Relaxed crystal structures

CsRbPt (F-43m), relaxed in r2SCAN+rVV10:
{"group": "F-43m", "cell": {"a": 7.884}, "sites": [["Pt", "4a", 0, 0, 0], ["Cs", "4c", 0.25, 0.25, 0.25], ["Rb", "4d", 0.75, 0.75, 0.75]]}

Cs3PtI (R3c), relaxed in r2SCAN+rVV10:
{"group": "R3c", "cell": {"a": 9.2, "c": 20.946}, "sites": [["Pt", "6a", 0, 0, 0.006], ["I", "6a", 0, 0, 0.2618], ["Cs", "18b", 0.4228, 0.0174, 0.2419]]}

Cs3PtI (P-6m2), relaxed in r2SCAN+rVV10:
{"group": "P-6m2", "cell": {"a": 5.516, "c": 8.68}, "sites": [["Pt", "1c", "1/3", "2/3", 0], ["Cs", "1e", "2/3", "1/3", 0], ["Cs", "2g", 0, 0, 0.252], ["I", "1f", "2/3", "1/3", 0.5]]}

Cs4PtCl2 (I4/mmm), relaxed in r2SCAN+rVV10:
{"group": "I4/mmm", "cell": {"a": 5.727, "c": 16.496}, "sites": [["Pt", "2a", 0, 0, 0], ["Cs", "8g", 0, 0.5, 0.126], ["Cl", "4e", 0, 0, 0.2623]]}

Cs4PtCO3 (P-6m2), relaxed in r2SCAN+rVV10:
{"group": "P-6m2", "cell": {"a": 6.052, "c": 7.511}, "sites": [["Pt", "1c", "1/3", "2/3", 0], ["Cs", "1e", "2/3", "1/3", 0], ["Cs", "2g", 0, 0, 0.2452], ["Cs", "1d", "1/3", "2/3", 0.5], ["C", "1f", "2/3", "1/3", 0.5], ["O", "3k", 0.7898, 0.2102, 0.5]]}

Cs4PtCO3 (Cm), relaxed in r2SCAN+rVV10:
{"group": "Cm", "cell": {"a": 10.275, "b": 5.99, "c": 7.572, "beta": 96.23}, "sites": [["Cs", "2a", 0, 0, 0], ["Cs", "2a", 0.0225, 0, 0.4932], ["Cs", "2a", 0.3407, 0, 0.2649], ["Cs", "2a", 0.6688, 0, 0.7567], ["Pt", "2a", 0.6659, 0, 0.244], ["C", "2a", 0.3407, 0, 0.7436], ["O", "2a", 0.2413, 0, 0.8346], ["O", "4b", 0.3903, 0.1862, 0.6968]]}

Cs3PtF (R-3c), relaxed in r2SCAN:
{"group": "R-3c", "cell": {"a": 8.098, "c": 18.88}, "sites": [["Cs", "18e", 0.4088, 0, 0.25], ["Pt", "6a", 0, 0, 0.25], ["F", "6b", 0, 0, 0]]}

Cs3PtF (Cmcm), relaxed in r2SCAN:
{"group": "Cmcm", "cell": {"a": 4.63, "b": 13.95, "c": 10.884}, "sites": [["F", "4a", 0, 0, 0], ["Pt", "4c", 0, 0.2551, 0.25], ["Cs", "4c", 0, 0.9278, 0.25], ["Cs", "8f", 0, 0.639, 0.4425]]}

CsCuCl2 (Cmcm), relaxed in r2SCAN:
{"group": "Cmcm", "cell": {"a": 4.128, "b": 18.078, "c": 5.8}, "sites": [["Cs", "4c", 0, 0.0931, 0.25], ["Cu", "4c", 0, 0.3036, 0.25], ["Cl", "4c", 0, 0.4282, 0.25], ["Cl", "4c", 0, 0.7489, 0.25]]}

Cs4BeSeF4 (P3m1), relaxed in r2SCAN:
{"group": "P3m1", "cell": {"a": 6.111, "c": 8.352}, "sites": [["Cs", "1c", "2/3", "1/3", 0], ["Cs", "1b", "1/3", "2/3", 0.5641], ["Cs", "1a", 0, 0, 0.8294], ["Cs", "1a", 0, 0, 0.3042], ["Se", "1b", "1/3", "2/3", 0.0254], ["Be", "1c", "2/3", "1/3", 0.5204], ["F", "1c", "2/3", "1/3", 0.3376], ["F", "3d", 0.8058, 0.1942, 0.5834]]}

Cs3PtF (R-3c), relaxed in r2SCAN+rVV10:
{"group": "R-3c", "cell": {"a": 8.009, "c": 18.491}, "sites": [["Cs", "18e", 0.4102, 0, 0.25], ["Pt", "6a", 0, 0, 0.25], ["F", "6b", 0, 0, 0]]}
